Relaxed structures: Fm-3m Pd(100) on Fm-3m Pt(100)

1 cell of Pd(100) on 1 of Pt(100), with [01-1] along [011]; the film is strained by +1.0% and +1.0% in the plane and −1.5% along its normal. The learned potential PET-MAD placed the film on the substrate, for up to three pairs of terminations. DFT then relaxed up to 6 Å on each side of the interface, with the rest of the substrate held and the rest of the film rigid, and the same atoms of each slab alone.

The interface (Pd6Pt6), relaxed in r2SCAN+rVV10:
12
Lattice="2.7828 0 0 0 2.7828 0 0 0 34.56" pbc="T T F"
Pt 1.392 1.393 6.7
Pt 0 0 8.612
Pt 1.39 1.391 10.573
Pt 0.004 0 12.531
Pt 1.404 1.384 14.494
Pt 0.022 2.767 16.448
Pd 1.417 1.372 18.369
Pd 0.03 2.766 20.275
Pd 1.422 1.373 22.174
Pd 0.03 2.762 24.072
Pd 1.421 1.37 25.972
Pd 0.03 2.762 27.86

The strained slab of Fm-3m Pd(100) alone (Pd6), relaxed in r2SCAN+rVV10:
6
Lattice="2.7828 0 0 0 2.7828 0 0 0 23.04" pbc="T T F"
Pd 1.423 1.371 6.775
Pd 0.03 2.763 8.671
Pd 1.421 1.372 10.57
Pd 0.03 2.762 12.47
Pd 1.421 1.37 14.369
Pd 0.03 2.762 16.258
